Relaxed surfaces of ScP (Fm-3m)

Miller indices refer to the conventional cell with roughly a = 5.3 Å. A slab's termination, or an adsorbate's site, needn't be the most stable one. Unless it was free, the lattice is the bulk crystal's, which may come from another functional.

A (100) slab (4 P and 4 Sc atoms), relaxed in r2SCAN:
8
Lattice="3.7606 0 0 0 3.7606 0 0 0 22.8774" pbc="T T F"
P 1.88 1.88 7.379
Sc 0 0 7.551
P 0 0 10.132
Sc 1.88 1.88 10.084
P 1.88 1.88 12.746
Sc 0 0 12.794
Sc 1.88 1.88 15.326
P 0 0 15.498

A (100) slab with H added as an adsorbate (1 H, 16 P and 16 Sc atoms), relaxed in r2SCAN with the first 16 atoms held:
33
Lattice="7.5212 0 0 0 7.5212 0 0 0 22.8774" pbc="T T F"
P 1.88 1.88 6.129
P 5.641 1.88 6.129
P 1.88 5.641 6.129
P 5.641 5.641 6.129
Sc 0 0 6.301
Sc 3.761 0 6.301
Sc 0 3.761 6.301
Sc 3.761 3.761 6.301
Sc 1.88 1.88 8.834
Sc 5.641 1.88 8.834
Sc 1.88 5.641 8.834
Sc 5.641 5.641 8.834
P 0 0 8.882
P 3.761 0 8.882
P 0 3.761 8.882
P 3.761 3.761 8.882
Sc 0 0.022 11.474
P 1.882 1.871 11.495
P 5.639 1.871 11.495
Sc 0 3.757 11.535
Sc 3.761 3.758 11.509
P 1.867 5.646 11.522
P 5.654 5.646 11.522
Sc 3.761 7.505 11.532
Sc 1.919 1.872 14.032
Sc 5.602 1.872 14.032
Sc 1.936 5.554 14.075
Sc 5.585 5.554 14.075
P 0 3.711 14.273
P 3.761 3.704 14.262
P 0 7.416 14.303
P 3.761 7.484 14.283
H 0 0.793 15.428

A (100) slab with H added as an adsorbate (1 H, 16 P and 16 Sc atoms), relaxed in r2SCAN with the first 16 atoms held:
33
Lattice="7.5212 0 0 0 7.5212 0 0 0 22.8774" pbc="T T F"
P 1.88 1.88 6.129
P 5.641 1.88 6.129
P 1.88 5.641 6.129
P 5.641 5.641 6.129
Sc 0 0 6.301
Sc 3.761 0 6.301
Sc 0 3.761 6.301
Sc 3.761 3.761 6.301
Sc 1.88 1.88 8.834
Sc 5.641 1.88 8.834
Sc 1.88 5.641 8.834
Sc 5.641 5.641 8.834
P 0 0 8.882
P 3.761 0 8.882
P 0 3.761 8.882
P 3.761 3.761 8.882
Sc 0 0 11.446
Sc 3.761 0 11.535
P 1.869 1.869 11.513
P 5.652 1.869 11.513
Sc 0 3.761 11.535
Sc 3.761 3.761 11.515
P 1.869 5.652 11.513
P 5.652 5.652 11.513
Sc 1.921 1.921 14.061
Sc 5.601 1.921 14.061
Sc 1.921 5.601 14.061
Sc 5.601 5.601 14.061
P 3.761 0 14.281
P 0 3.761 14.281
P 3.761 3.761 14.267
P 0 0 14.391
H 0 0 15.816

A (100) slab with CO added as an adsorbate (1 C, 1 O, 16 P and 16 Sc atoms), relaxed in r2SCAN with the first 16 atoms held:
34
Lattice="7.5212 0 0 0 7.5212 0 0 0 22.8774" pbc="T T F"
P 1.88 1.88 6.129
P 5.641 1.88 6.129
P 1.88 5.641 6.129
P 5.641 5.641 6.129
Sc 0 0 6.301
Sc 3.761 0 6.301
Sc 0 3.761 6.301
Sc 3.761 3.761 6.301
Sc 1.88 1.88 8.834
Sc 5.641 1.88 8.834
Sc 1.88 5.641 8.834
Sc 5.641 5.641 8.834
P 0 0 8.882
P 3.761 0 8.882
P 0 3.761 8.882
P 3.761 3.761 8.882
Sc 0.004 0.004 11.544
Sc 3.756 0.004 11.544
P 1.88 1.88 11.481
P 5.641 1.88 11.498
Sc 0.004 3.757 11.544
Sc 3.756 3.757 11.544
P 1.88 5.641 11.498
P 5.641 5.641 11.499
Sc 1.88 1.88 14.107
Sc 5.641 1.881 14.071
Sc 1.88 5.641 14.071
Sc 5.641 5.642 14.076
P 3.766 3.766 14.252
P 7.516 3.766 14.252
P 3.765 7.517 14.253
P 7.516 7.517 14.253
C 1.88 1.907 16.474
O 1.88 1.927 17.603

A (100) slab with CO added as an adsorbate (1 C, 1 O, 16 P and 16 Sc atoms), relaxed in r2SCAN with the first 16 atoms held:
34
Lattice="7.5212 0 0 0 7.5212 0 0 0 22.8774" pbc="T T F"
P 1.88 1.88 6.129
P 5.641 1.88 6.129
P 1.88 5.641 6.129
P 5.641 5.641 6.129
Sc 0 0 6.301
Sc 3.761 0 6.301
Sc 0 3.761 6.301
Sc 3.761 3.761 6.301
Sc 1.88 1.88 8.834
Sc 5.641 1.88 8.834
Sc 1.88 5.641 8.834
Sc 5.641 5.641 8.834
P 0 0 8.882
P 3.761 0 8.882
P 0 3.761 8.882
P 3.761 3.761 8.882
Sc 0.003 0.002 11.543
Sc 3.758 0.002 11.543
P 1.88 1.88 11.507
P 5.641 1.88 11.494
Sc 0.003 3.757 11.543
Sc 3.758 3.757 11.543
P 1.88 5.64 11.494
P 5.641 5.64 11.491
Sc 1.88 1.88 14.123
Sc 5.641 1.879 14.065
Sc 1.88 5.64 14.065
Sc 5.641 5.64 14.064
P 3.765 3.764 14.245
P 7.517 3.764 14.245
P 3.765 7.516 14.245
P 7.517 7.516 14.245
O 1.88 1.864 16.67
C 1.88 1.823 17.798
